Relaxed structures from a DFT study of an O vacancy near the interface of Al2O3 on Al0.25Ga0.75N(0001)

They can include metastable forms and reference structures, such as a clean host or a free molecule. Learned potentials proposed many of the starting structures, and made any amorphous part.

A reaction's end (Al71Ga56H5N75O78, charge +1), relaxed in r2SCAN:
285
Lattice="11.4785 0 0 -0.4415 11.47 0 -0.3357 -0.4538 23.5157" pbc="T T T"
N 3.484 0.882 0.022
N 5.569 3.176 0.037
N 2.52 3.998 0.13
N 10.942 4.794 0.126
N 7.834 5.493 0.069
N 0.794 10.089 0.069
N 0.35 1.681 0.201
N 8.716 2.398 0.157
N 4.703 6.29 0.205
N 6.913 8.593 0.185
N 6.53 0.163 0.316
N 1.726 7.08 0.28
N 10.032 7.843 0.329
N 3.941 9.327 0.257
N 9.109 10.92 0.335
Al 5.168 1.454 0.73
Ga 2.174 2.177 0.73
Ga 7.341 3.717 0.693
Ga 10.47 3.003 0.756
Ga 4.313 4.463 0.769
Ga 1.214 5.255 0.814
Ga 9.562 6 0.816
Ga 6.531 6.764 0.784
Al 3.477 7.573 0.848
Ga 2.558 10.62 0.768
Ga 10.95 11.339 0.814
Al 8.276 0.717 0.884
Ga 0.347 8.35 0.857
Ga 8.659 9.091 0.904
Al 5.658 9.836 0.862
N 5.163 1.389 2.672
N 2.146 2.166 2.704
N 10.51 2.968 2.707
N 7.389 3.723 2.69
N 4.306 4.488 2.725
N 6.514 6.798 2.739
N 3.388 7.559 2.734
N 5.653 9.892 2.747
N 2.545 10.665 2.727
N 8.233 0.678 2.761
N 1.232 5.303 2.764
N 9.603 6.011 2.768
N 0.386 8.304 2.797
N 8.719 9.089 2.818
N 10.942 11.37 2.756
Al 6.496 0.181 3.34
Al 3.436 0.929 3.337
Ga 8.731 2.47 3.348
Ga 5.626 3.189 3.313
Ga 2.54 3.974 3.345
Ga 4.74 6.281 3.345
Ga 3.863 9.361 3.349
Ga 0.359 1.696 3.357
Ga 10.943 4.745 3.381
Ga 7.823 5.5 3.356
Al 1.675 7.044 3.379
Ga 10.062 7.805 3.385
Ga 6.946 8.582 3.401
Ga 0.801 10.112 3.4
Ga 9.158 10.888 3.395
N 6.519 0.176 5.242
N 3.401 0.892 5.255
N 0.311 1.721 5.316
N 8.787 2.467 5.306
N 5.631 3.207 5.271
N 2.539 3.975 5.299
N 10.925 4.705 5.341
N 7.803 5.539 5.315
N 4.783 6.312 5.301
N 1.661 7.034 5.277
N 10.033 7.834 5.337
N 3.84 9.384 5.303
N 0.824 10.122 5.348
N 9.172 10.833 5.35
N 6.989 8.566 5.352
Ga 8.285 0.674 5.92
Ga 5.171 1.423 5.896
Ga 2.097 2.19 5.942
Al 10.504 2.959 5.946
Ga 7.407 3.711 5.881
Ga 4.315 4.505 5.884
Ga 9.607 6.022 5.916
Al 6.515 6.813 5.878
Ga 3.424 7.58 5.914
Ga 0.345 8.322 5.939
Al 8.735 9.08 5.933
Ga 5.632 9.866 5.914
Al 2.551 10.628 5.923
Ga 11.389 -0.083 5.957
Ga 1.219 5.254 5.951
N 7.428 3.665 7.834
N 4.274 4.496 7.832
N 6.509 6.824 7.762
N 8.761 9.087 7.836
N 2.575 10.603 7.826
N -0.051 -0.049 7.92
N 8.292 0.7 7.884
N 5.162 1.434 7.851
N 2.065 2.229 7.926
N 10.502 2.912 7.859
N 1.253 5.229 7.929
N 9.596 6.001 7.868
N 3.435 7.625 7.874
N 0.351 8.309 7.893
N 5.594 9.872 7.87
Ga 7.784 5.5 8.323
Al 8.758 2.444 8.445
Ga 5.622 3.222 8.425
Ga 4.756 6.301 8.408
Ga 6.97 8.613 8.433
Ga 6.51 0.19 8.498
Ga 3.399 0.918 8.504
Al 0.335 1.697 8.533
Al 2.575 3.972 8.475
Ga 10.906 4.731 8.532
Ga 1.686 7.049 8.505
Ga 10.064 7.772 8.523
Al 3.864 9.378 8.472
Ga 0.816 10.095 8.522
Ga 9.203 10.881 8.49
N 8.798 2.47 10.337
N 7.659 5.479 10.29
N 4.793 6.284 10.336
N 5.611 3.256 10.37
N 2.681 3.982 10.395
H 8.644 5.707 10.359
N 6.967 8.689 10.387
N 3.878 9.417 10.378
N 9.232 10.889 10.443
N 6.479 0.203 10.472
N 3.383 0.892 10.48
N 0.316 1.695 10.487
N 10.921 4.71 10.489
N 1.724 7.029 10.496
N 10.112 7.766 10.465
N 0.883 10.07 10.496
Ga 7.407 3.658 10.902
Ga 1.268 5.192 10.897
Ga 5.132 1.508 11.028
Ga 2.1 2.23 11.046
Al 10.477 2.958 11.038
Al 4.406 4.562 10.975
Ga 6.512 6.889 10.968
Ga 3.52 7.599 10.974
Ga 8.795 9.098 10.972
Al 5.622 9.905 10.985
Ga 8.304 0.683 11.056
Ga 0.39 8.29 11.105
Al 2.581 10.61 11.116
Ga -0.037 -0.157 11.151
Ga 9.924 6.149 11.745
H 8.329 0.734 12.592
O 4.763 4.763 12.737
O 1.132 4.983 12.749
O 5.398 9.849 12.734
O 7.363 3.41 12.755
O 6.731 7.255 12.771
O 3.941 7.449 12.774
O 9.125 9.007 12.817
O 4.758 2.033 12.856
O 10.42 2.955 12.878
O 2.642 10.793 12.922
O 1.891 2.408 12.979
O -0.191 10.779 12.969
O 0.232 7.878 13.06
Al 5.705 3.402 13.616
Al 8.174 7.803 13.633
Al 8.777 2.84 13.744
Al 0.537 3.506 13.652
Al 5.345 8.245 13.713
Al 3.996 6.001 13.812
Al 0.815 6.362 13.824
Al 4.222 10.683 13.816
Al 10.658 9.298 13.89
Al 3.342 2.186 13.985
Al 1.622 -0.255 14.196
O 8.682 1.274 14.631
O -0.427 5.383 14.642
O 2.409 6.182 14.654
O 5.532 0.375 14.82
O 4.133 3.585 14.838
O 6.952 8.591 14.79
O 5.13 6.747 14.914
O 9.449 7.476 14.913
O 4.259 9.272 14.868
O 3.069 0.744 15.022
O 0.422 0.822 15.049
O 6.654 2.89 15.083
O 8.98 3.937 15.067
Al 9.293 5.669 15.08
O 0.745 9.686 15.111
O 9.486 10.166 15.118
Al 10.158 0.44 15.272
Al 7.031 1.074 15.436
O 0.878 3.365 15.393
O 7.489 5.8 15.64
Al 8.005 9.563 15.892
Al 6.496 7.224 16.046
Al 7.423 4.073 16.237
Al -0.046 4.731 16.34
Al 4.491 0.761 16.36
Al 2.365 6.38 16.426
O 7.278 11.03 16.431
Al 0.559 1.925 16.558
Al 4.318 3.872 16.595
Al 4.027 9.041 16.566
O 2.505 8.127 16.72
O 10.311 1.274 16.791
Al 0.978 9.132 16.77
O 9.756 5.698 16.877
O 0.742 6.173 16.865
O 6.139 1.343 17.036
Al 9.62 7.472 17.045
O 7.981 8.173 16.999
O 3.802 2.276 17.138
O 5.296 7.94 17.231
O 5.896 4.38 17.27
O 3.253 5.133 17.293
O 10.784 8.786 17.298
O 3.943 10.669 17.298
O -0.197 3.41 17.547
O 8.484 3.692 17.676
Al 7.149 0.311 17.954
O 1.505 1.319 17.989
Al 9.612 2.379 17.958
O 1.546 9.812 18.36
Al 9.058 5.212 18.604
O 8.479 1.12 18.665
Al 3.27 2.239 18.828
O 9.704 7.121 18.898
Al 5.053 7.582 18.963
Al 10.285 9.245 19.002
Al 1.522 -0.075 19.109
Al 5.864 4.535 19.097
O 5.892 10.711 19.094
O 2.097 3.596 19.204
O 8.673 10.028 19.197
Al 4.077 10.575 19.229
O -0.637 10.945 19.194
Al 0.275 3.368 19.346
Al 2.907 5.226 19.258
O 4.631 5.917 19.312
O 3.728 8.737 19.254
O 1.672 6.567 19.359
O 3.388 0.526 19.471
O 10.553 2.071 19.484
O 10.641 4.846 19.49
Al 1.934 8.372 19.529
Al 9.837 0.404 19.579
O 4.772 3.174 19.551
O 7.512 5.114 19.587
Al -0.188 6.575 19.715
Al 7.103 9.608 19.727
O 6.493 8.013 19.801
O 0.112 8.43 19.952
O 1.575 -0.347 21.025
O 6.703 1.99 21.221
O 0.536 3.53 21.222
O 3.024 5.039 21.179
O 3.973 10.529 21.194
O 9.283 0.527 21.299
O 2.039 8.586 21.348
O 3.382 2.198 21.436
Al 5.211 2.839 21.44
O 5.776 4.674 21.413
O 8.925 3.766 21.474
Al 7.576 5.042 21.536
O 10.805 6.283 21.466
O 7.228 9.675 21.496
Al 3.169 0.373 21.567
O 8.006 6.839 21.605
O 4.81 7.557 21.587
O 10.01 9.196 21.613
Al 0.468 9.519 21.645
Al 10.582 4.459 21.737
Al 8.32 2.036 21.779
Al 2.225 3.553 21.769
Al 6.614 7.991 21.759
Al 4.452 5.811 21.856
Al 3.659 8.921 21.913
Al 9.615 7.458 22.021
Al 8.737 10.394 22.036
H 0.009 1.202 22.695
H 6.223 -0.308 22.805
H 1.355 6.645 22.775

A reaction's end (Al71Ga56H5N75O78, charge +1), relaxed in HSE06:
285
Lattice="11.4785 0 0 -0.4415 11.47 0 -0.3357 -0.4538 23.5157" pbc="T T T"
N 3.486 0.882 0.025
N 5.568 3.177 0.044
N 2.523 3.998 0.128
N 10.946 4.792 0.13
N 7.833 5.492 0.074
N 0.796 10.09 0.073
N 0.353 1.681 0.208
N 8.718 2.398 0.164
N 4.704 6.29 0.207
N 6.913 8.593 0.187
N 6.53 0.163 0.323
N 1.73 7.08 0.287
N 10.033 7.844 0.329
N 3.942 9.328 0.257
N 9.11 10.92 0.334
Al 5.169 1.455 0.735
Ga 2.178 2.177 0.732
Ga 7.341 3.716 0.697
Ga 10.473 3.001 0.761
Ga 4.313 4.465 0.773
Ga 1.219 5.255 0.814
Ga 9.565 6 0.814
Ga 6.53 6.765 0.784
Ga 2.562 10.621 0.769
Ga 10.951 11.34 0.814
Al 8.277 0.717 0.888
Al 3.481 7.574 0.853
Ga 0.349 8.349 0.857
Ga 8.659 9.092 0.903
Al 5.659 9.836 0.865
N 5.169 1.393 2.677
N 2.153 2.167 2.704
N 10.514 2.967 2.711
N 7.394 3.725 2.69
N 4.315 4.489 2.729
N 6.519 6.798 2.738
N 3.398 7.56 2.738
N 2.551 10.666 2.727
N 8.238 0.68 2.764
N 1.239 5.301 2.764
N 9.609 6.012 2.766
N 0.391 8.305 2.796
N 8.722 9.089 2.818
N 5.657 9.89 2.75
N 10.947 11.369 2.754
Al 6.5 0.181 3.34
Al 3.442 0.929 3.339
Ga 5.635 3.192 3.322
Ga 2.55 3.974 3.345
Ga 0.366 1.695 3.354
Ga 8.732 2.473 3.351
Ga 10.949 4.745 3.378
Ga 7.828 5.502 3.355
Ga 4.751 6.282 3.354
Al 1.683 7.044 3.374
Ga 10.067 7.806 3.381
Ga 6.95 8.578 3.404
Ga 3.868 9.364 3.351
Ga 0.809 10.114 3.396
Ga 9.162 10.888 3.392
N 6.525 0.175 5.242
N 3.411 0.895 5.257
N 0.321 1.719 5.311
N 8.786 2.474 5.309
N 5.649 3.212 5.281
N 2.554 3.973 5.297
N 10.935 4.704 5.338
N 7.816 5.542 5.309
N 4.8 6.312 5.312
N 1.676 7.034 5.272
N 10.042 7.838 5.334
N 3.847 9.384 5.304
N 0.834 10.126 5.342
N 9.178 10.839 5.345
N 6.992 8.561 5.356
Ga 8.29 0.679 5.917
Ga 5.182 1.427 5.898
Ga 2.105 2.191 5.94
Al 10.51 2.953 5.931
Ga 7.42 3.73 5.907
Ga 4.327 4.505 5.89
Ga 1.234 5.252 5.936
Ga 9.611 6.023 5.906
Al 6.537 6.805 5.903
Ga 3.438 7.579 5.916
Ga 0.36 8.326 5.923
Al 8.739 9.086 5.921
Ga 5.639 9.866 5.913
Al 2.56 10.63 5.921
Ga -0.081 -0.083 5.953
N 10.509 2.897 7.841
N 4.287 4.496 7.837
N 9.635 6.009 7.85
N 6.548 6.807 7.792
N 8.76 9.102 7.821
N 2.583 10.606 7.824
N -0.041 -0.053 7.914
N 8.293 0.706 7.879
N 5.174 1.443 7.853
N 2.074 2.229 7.923
N 7.449 3.698 7.862
N 1.274 5.226 7.913
N 3.45 7.619 7.876
N 0.374 8.315 7.874
N 5.6 9.872 7.868
Al 8.76 2.449 8.443
Ga 5.642 3.233 8.432
Ga 7.855 5.52 8.442
Ga 4.779 6.297 8.413
Ga 6.973 8.611 8.433
Ga 6.514 0.19 8.497
Ga 3.411 0.92 8.5
Al 0.344 1.691 8.522
Al 2.588 3.972 8.473
Ga 10.934 4.708 8.461
Ga 1.696 7.047 8.5
Ga 10.079 7.8 8.459
Al 3.87 9.377 8.467
Ga 0.827 10.093 8.521
Ga 9.207 10.892 8.479
N 8.787 2.471 10.331
N 4.808 6.281 10.341
N 5.623 3.269 10.375
N 2.669 3.985 10.395
N 10.912 4.679 10.421
N 7.838 5.533 10.394
N 10.095 7.777 10.401
N 6.96 8.685 10.384
N 3.871 9.411 10.371
N 9.232 10.891 10.431
N 6.476 0.199 10.469
N 3.387 0.89 10.475
N 0.32 1.689 10.479
N 1.714 7.019 10.49
N 0.872 10.046 10.496
Ga 7.423 3.717 10.902
Ga 1.245 5.191 10.895
Ga 8.779 9.106 10.947
Ga 8.298 0.69 11.043
Ga 5.14 1.513 11.021
Ga 2.105 2.227 11.037
Al 10.467 2.934 11.017
Al 4.403 4.563 10.976
Ga 6.549 6.857 10.966
Ga 3.52 7.59 10.961
Al 5.613 9.899 10.979
Ga -0.037 -0.166 11.139
Ga 9.602 6.008 11.052
Ga 0.362 8.255 11.12
Al 2.573 10.603 11.109
H 8.335 0.741 12.585
O 4.734 4.758 12.747
O 1.075 4.968 12.736
H 9.328 6.07 12.663
O 5.377 9.85 12.729
O 4.758 2.027 12.848
O 7.353 3.418 12.755
O 6.732 7.271 12.775
O 3.928 7.451 12.763
O 9.127 8.996 12.783
O 10.4 2.963 12.859
O 2.629 10.796 12.914
O 1.893 2.402 12.973
O -0.197 10.784 12.963
O 0.219 7.891 13.053
Al 5.694 3.397 13.614
Al 0.524 3.481 13.628
Al 8.138 7.863 13.638
Al 8.758 2.847 13.744
Al 5.323 8.25 13.704
Al 3.972 6.013 13.803
Al 0.762 6.355 13.796
Al 4.203 10.685 13.815
Al 10.655 9.298 13.865
Al 3.345 2.167 13.976
Al 1.609 -0.262 14.196
O 8.677 1.279 14.626
O 11.003 5.42 14.649
O 2.374 6.175 14.629
O 5.525 0.37 14.819
O 4.13 3.553 14.844
O 6.924 8.616 14.799
O 5.111 6.759 14.904
O 9.383 7.469 14.876
O 4.237 9.274 14.863
O 3.067 0.729 15.013
O 0.413 0.819 15.048
O 6.651 2.886 15.08
O 8.953 3.957 15.06
Al 9.254 5.688 15.116
O 0.723 9.685 15.114
O 9.473 10.163 15.095
Al 10.148 0.437 15.264
Al 7.024 1.072 15.431
O 0.825 3.365 15.373
O 7.455 5.8 15.676
Al 8.005 9.564 15.892
Al 6.474 7.234 16.039
Al 7.404 4.068 16.244
Al -0.07 4.731 16.321
Al 4.488 0.752 16.359
Al 2.343 6.365 16.406
O 7.29 11.038 16.425
Al 0.54 1.925 16.555
Al 4.308 3.854 16.598
Al 4.006 9.034 16.56
O 2.484 8.116 16.708
O 10.301 1.271 16.784
Al 0.958 9.12 16.767
O 9.731 5.713 16.895
O 0.733 6.151 16.871
O 6.134 1.329 17.029
O 7.967 8.183 17.001
O 3.796 2.26 17.148
Al 9.591 7.474 17.104
O 5.279 7.938 17.23
O 5.882 4.352 17.283
O 3.246 5.129 17.278
O 10.765 8.781 17.312
O 3.934 10.66 17.297
O -0.209 3.412 17.539
O 8.481 3.687 17.674
Al 7.149 0.305 17.946
O 1.486 1.323 17.991
Al 9.608 2.375 17.952
O 1.527 9.804 18.355
Al 9.049 5.194 18.616
O 8.475 1.115 18.661
Al 3.27 2.239 18.839
O 9.69 7.114 18.925
Al 5.042 7.584 18.962
Al 10.291 9.26 19.02
Al 1.52 -0.075 19.106
Al 5.854 4.53 19.104
O 5.89 10.707 19.087
O 2.094 3.595 19.205
O 8.674 10.028 19.212
Al 4.072 10.571 19.223
O -0.641 10.954 19.208
Al 0.271 3.366 19.338
Al 2.9 5.227 19.252
O 4.623 5.916 19.306
O 3.716 8.736 19.251
O 1.663 6.566 19.362
O 3.378 0.52 19.465
O 10.542 2.076 19.48
O 10.636 4.843 19.491
Al 1.925 8.371 19.531
Al 9.829 0.41 19.584
O 4.766 3.172 19.562
O 7.505 5.1 19.594
Al -0.195 6.57 19.72
Al 7.099 9.609 19.731
O 6.478 8.02 19.803
O 0.107 8.426 19.96
O 1.577 -0.353 21.025
O 6.703 2.006 21.233
O 0.535 3.53 21.218
O 3.024 5.037 21.177
O 3.968 10.527 21.188
O 9.274 0.529 21.302
O 2.036 8.585 21.348
O 3.379 2.192 21.435
O 5.771 4.677 21.418
Al 5.208 2.843 21.451
O 8.925 3.767 21.484
Al 7.571 5.038 21.544
O 10.796 6.277 21.468
O 7.226 9.672 21.498
Al 3.166 0.368 21.567
O 7.999 6.838 21.608
O 4.805 7.556 21.59
O 10.01 9.196 21.617
Al 0.47 9.52 21.65
Al 10.582 4.456 21.741
Al 8.316 2.04 21.79
Al 2.224 3.552 21.765
Al 6.609 7.99 21.761
Al 4.447 5.811 21.858
Al 3.656 8.921 21.91
Al 9.609 7.456 22.02
Al 8.735 10.394 22.034
H 0.011 1.205 22.704
H 6.224 -0.31 22.815
H 1.366 6.649 22.784

A reaction's end (Al71Ga56H5N75O78, charge +1), relaxed in HSE06:
285
Lattice="11.4785 0 0 -0.4415 11.47 0 -0.3357 -0.4538 23.5157" pbc="T T T"
N 3.491 0.88 0.026
N 5.57 3.178 0.044
N 2.526 3.996 0.129
N 10.949 4.788 0.133
N 7.836 5.491 0.076
N 0.802 10.089 0.075
N 0.356 1.68 0.208
N 8.721 2.397 0.167
N 4.705 6.292 0.208
N 6.916 8.593 0.186
N 6.533 0.163 0.322
N 1.732 7.08 0.287
N 10.037 7.845 0.325
N 3.945 9.328 0.257
N 9.114 10.92 0.336
Al 5.172 1.455 0.74
Ga 2.18 2.176 0.737
Ga 7.344 3.715 0.703
Ga 10.475 2.999 0.767
Ga 4.314 4.466 0.777
Ga 1.221 5.254 0.818
Ga 9.568 6 0.816
Ga 6.531 6.766 0.788
Ga 2.567 10.621 0.775
Ga 10.956 11.34 0.819
Al 8.279 0.716 0.891
Al 3.482 7.574 0.856
Ga 0.352 8.348 0.861
Ga 8.662 9.091 0.905
Al 5.662 9.836 0.868
N 5.166 1.396 2.676
N 2.15 2.17 2.706
N 10.511 2.969 2.712
N 7.39 3.727 2.69
N 4.31 4.492 2.73
N 6.515 6.801 2.736
N 3.393 7.562 2.738
N 5.654 9.892 2.75
N 2.548 10.669 2.728
N 8.235 0.683 2.764
N 1.236 5.304 2.762
N 9.605 6.015 2.763
N 0.388 8.308 2.796
N 8.718 9.091 2.817
N 10.945 11.372 2.756
Al 6.496 0.184 3.342
Al 3.438 0.933 3.342
Ga 5.631 3.195 3.325
Ga 2.544 3.978 3.35
Ga 0.361 1.699 3.36
Ga 8.729 2.477 3.354
Ga 10.945 4.749 3.38
Ga 7.824 5.505 3.357
Ga 4.746 6.285 3.357
Al 1.677 7.046 3.378
Ga 10.063 7.808 3.383
Ga 6.946 8.581 3.406
Ga 3.864 9.366 3.354
Ga 0.805 10.116 3.401
Ga 9.158 10.891 3.394
N 6.516 0.181 5.241
N 3.402 0.901 5.257
N 0.311 1.727 5.314
N 8.778 2.481 5.307
N 5.639 3.217 5.278
N 2.54 3.981 5.298
N 10.925 4.711 5.333
N 7.805 5.548 5.305
N 4.788 6.317 5.312
N 1.662 7.038 5.272
N 10.033 7.844 5.329
N 3.836 9.389 5.302
N 0.824 10.131 5.343
N 9.17 10.846 5.343
N 6.983 8.567 5.354
Ga 8.28 0.687 5.916
Ga 5.174 1.433 5.899
Ga 2.096 2.198 5.941
Al 10.499 2.966 5.939
Ga 7.411 3.738 5.909
Ga 4.315 4.509 5.89
Ga 1.217 5.258 5.948
Ga 9.602 6.029 5.909
Al 6.527 6.809 5.904
Ga 3.422 7.585 5.916
Ga 0.348 8.329 5.929
Al 8.731 9.092 5.92
Ga 5.628 9.872 5.912
Al 2.55 10.635 5.922
Ga 11.388 -0.076 5.954
N 10.492 2.916 7.844
N 4.268 4.499 7.833
N 9.618 6.021 7.84
N 6.529 6.815 7.79
N 8.748 9.113 7.813
N 2.569 10.613 7.824
N -0.052 -0.041 7.915
N 8.278 0.716 7.875
N 5.161 1.452 7.852
N 2.062 2.237 7.921
N 7.434 3.706 7.856
N 1.248 5.234 7.923
N 3.425 7.627 7.873
N 0.356 8.321 7.877
N 5.581 9.881 7.864
Al 8.745 2.462 8.443
Ga 5.631 3.243 8.432
Ga 4.754 6.303 8.398
Ga 6.962 8.623 8.417
Ga 6.5 0.197 8.493
Ga 3.399 0.927 8.497
Al 0.327 1.712 8.515
Al 2.566 3.983 8.475
Ga 10.896 4.734 8.511
Ga 7.851 5.529 8.453
Ga 1.673 7.05 8.505
Ga 10.056 7.798 8.476
Al 3.853 9.381 8.466
Ga 0.813 10.098 8.517
Ga 9.192 10.903 8.469
N 8.768 2.486 10.33
N 4.753 6.286 10.32
N 5.606 3.273 10.375
N 2.644 3.995 10.397
N 7.803 5.541 10.381
N 10.063 7.801 10.401
N 6.948 8.7 10.364
N 3.852 9.412 10.373
N 9.217 10.923 10.422
N 6.461 0.204 10.466
N 3.375 0.894 10.473
N 0.307 1.714 10.468
N 10.867 4.71 10.458
N 1.677 7.023 10.509
N 0.859 10.055 10.499
Ga 7.411 3.742 10.901
Ga 1.193 5.187 10.899
Ga 6.506 6.854 10.887
Ga 8.774 9.133 10.921
Ga 8.282 0.712 11.032
Ga 5.13 1.52 11.014
Ga 2.095 2.235 11.02
Al 10.447 2.966 11.011
Al 4.38 4.567 10.963
Ga 3.484 7.592 10.966
Al 5.601 9.899 10.964
Ga -0.044 -0.13 11.095
Ga 0.311 8.255 11.081
Al 2.561 10.611 11.11
Ga 9.482 6.071 11.368
H 8.316 0.776 12.576
O 4.719 4.749 12.735
O 6.571 7.266 12.691
O 5.363 9.839 12.715
O 7.355 3.416 12.762
O 1.087 4.928 12.757
O 3.843 7.441 12.78
O 9.097 9.057 12.788
O 4.767 2.028 12.852
O 10.405 2.927 12.865
O 2.633 10.812 12.924
O -0.171 10.868 12.935
O 1.903 2.362 12.973
O 0.133 7.879 13.148
Al 8.102 7.729 13.383
Al 0.538 3.417 13.616
Al 5.702 3.402 13.602
Al 8.761 2.809 13.728
Al 5.289 8.226 13.671
Al 3.951 5.987 13.798
Al 0.786 6.316 13.798
Al 10.67 9.444 13.799
Al 4.211 10.666 13.803
Al 3.364 2.178 13.972
H 10.144 7.26 14.089
Al 1.638 -0.201 14.194
O 8.671 1.241 14.624
O 10.979 5.453 14.675
O 2.364 6.152 14.656
O 9.376 7.359 14.693
O 6.978 8.515 14.711
O 5.51 0.355 14.812
O 4.127 3.574 14.844
O 5.095 6.731 14.891
O 4.258 9.26 14.86
O 3.06 0.767 15.035
O 0.404 0.854 15.032
O 6.634 2.858 15.078
O 8.975 3.854 15.108
Al 9.203 5.576 15.121
O 0.741 9.752 15.117
O 9.515 10.152 15.086
Al 10.15 0.437 15.271
Al 7.019 1.04 15.407
O 0.824 3.379 15.368
O 7.445 5.73 15.637
Al 8.017 9.511 15.792
Al 6.483 7.191 15.974
Al 7.385 4.007 16.265
Al -0.068 4.727 16.323
Al 4.493 0.748 16.358
Al 2.332 6.362 16.426
O 7.283 10.963 16.381
Al 0.544 1.932 16.552
Al 4.306 3.859 16.598
Al 4.027 9.019 16.556
O 2.485 8.117 16.702
O 10.314 1.252 16.792
Al 0.971 9.143 16.756
O 9.704 5.71 16.896
O 0.722 6.142 16.905
O 8.045 8.115 16.889
O 6.161 1.294 17.016
O 3.823 2.26 17.158
O 5.321 7.926 17.204
O 5.882 4.338 17.294
O 3.246 5.129 17.289
Al 9.62 7.437 17.257
O 10.785 8.754 17.337
O 3.943 10.65 17.29
O -0.213 3.405 17.538
O 8.475 3.666 17.697
Al 7.174 0.246 17.908
Al 9.609 2.357 17.948
O 1.49 1.329 17.988
O 1.528 9.809 18.357
O 8.484 1.076 18.634
Al 9.051 5.15 18.649
Al 3.295 2.242 18.849
Al 5.066 7.576 18.941
O 9.682 7.058 18.995
Al 10.34 9.306 19.039
Al 1.545 -0.063 19.108
Al 5.858 4.524 19.118
O 5.908 10.681 19.073
O 2.103 3.589 19.206
O 3.731 8.726 19.224
O 8.697 10.003 19.199
Al 4.088 10.563 19.216
O -0.623 10.984 19.221
Al 0.281 3.349 19.34
Al 2.912 5.221 19.26
O 4.635 5.915 19.303
O 1.678 6.562 19.373
O 3.393 0.516 19.454
O 10.528 2.079 19.482
O 10.655 4.824 19.502
Al 1.94 8.368 19.526
Al 9.83 0.415 19.589
O 4.773 3.17 19.574
O 7.507 5.085 19.608
Al -0.171 6.55 19.747
Al 7.12 9.598 19.735
O 6.498 8.008 19.791
O 0.119 8.417 19.96
O 1.594 -0.355 21.026
O 6.708 2.005 21.235
O 0.543 3.511 21.222
O 3.032 5.03 21.179
O 3.98 10.52 21.179
O 9.271 0.523 21.299
O 2.051 8.586 21.341
O 3.385 2.185 21.433
O 5.773 4.676 21.423
Al 5.215 2.841 21.466
O 8.931 3.763 21.487
O 10.814 6.267 21.483
O 7.242 9.662 21.495
Al 3.179 0.363 21.576
Al 7.575 5.034 21.56
O 8.009 6.832 21.61
O 4.816 7.556 21.585
O 10.025 9.198 21.611
Al 10.592 4.442 21.748
Al 0.489 9.521 21.661
Al 8.319 2.038 21.797
Al 2.232 3.545 21.769
Al 6.619 7.983 21.764
Al 4.451 5.811 21.863
Al 3.669 8.918 21.915
Al 9.62 7.452 22.017
Al 8.745 10.389 22.04
H 0.015 1.207 22.705
H 6.226 -0.307 22.814
H 1.366 6.646 22.784
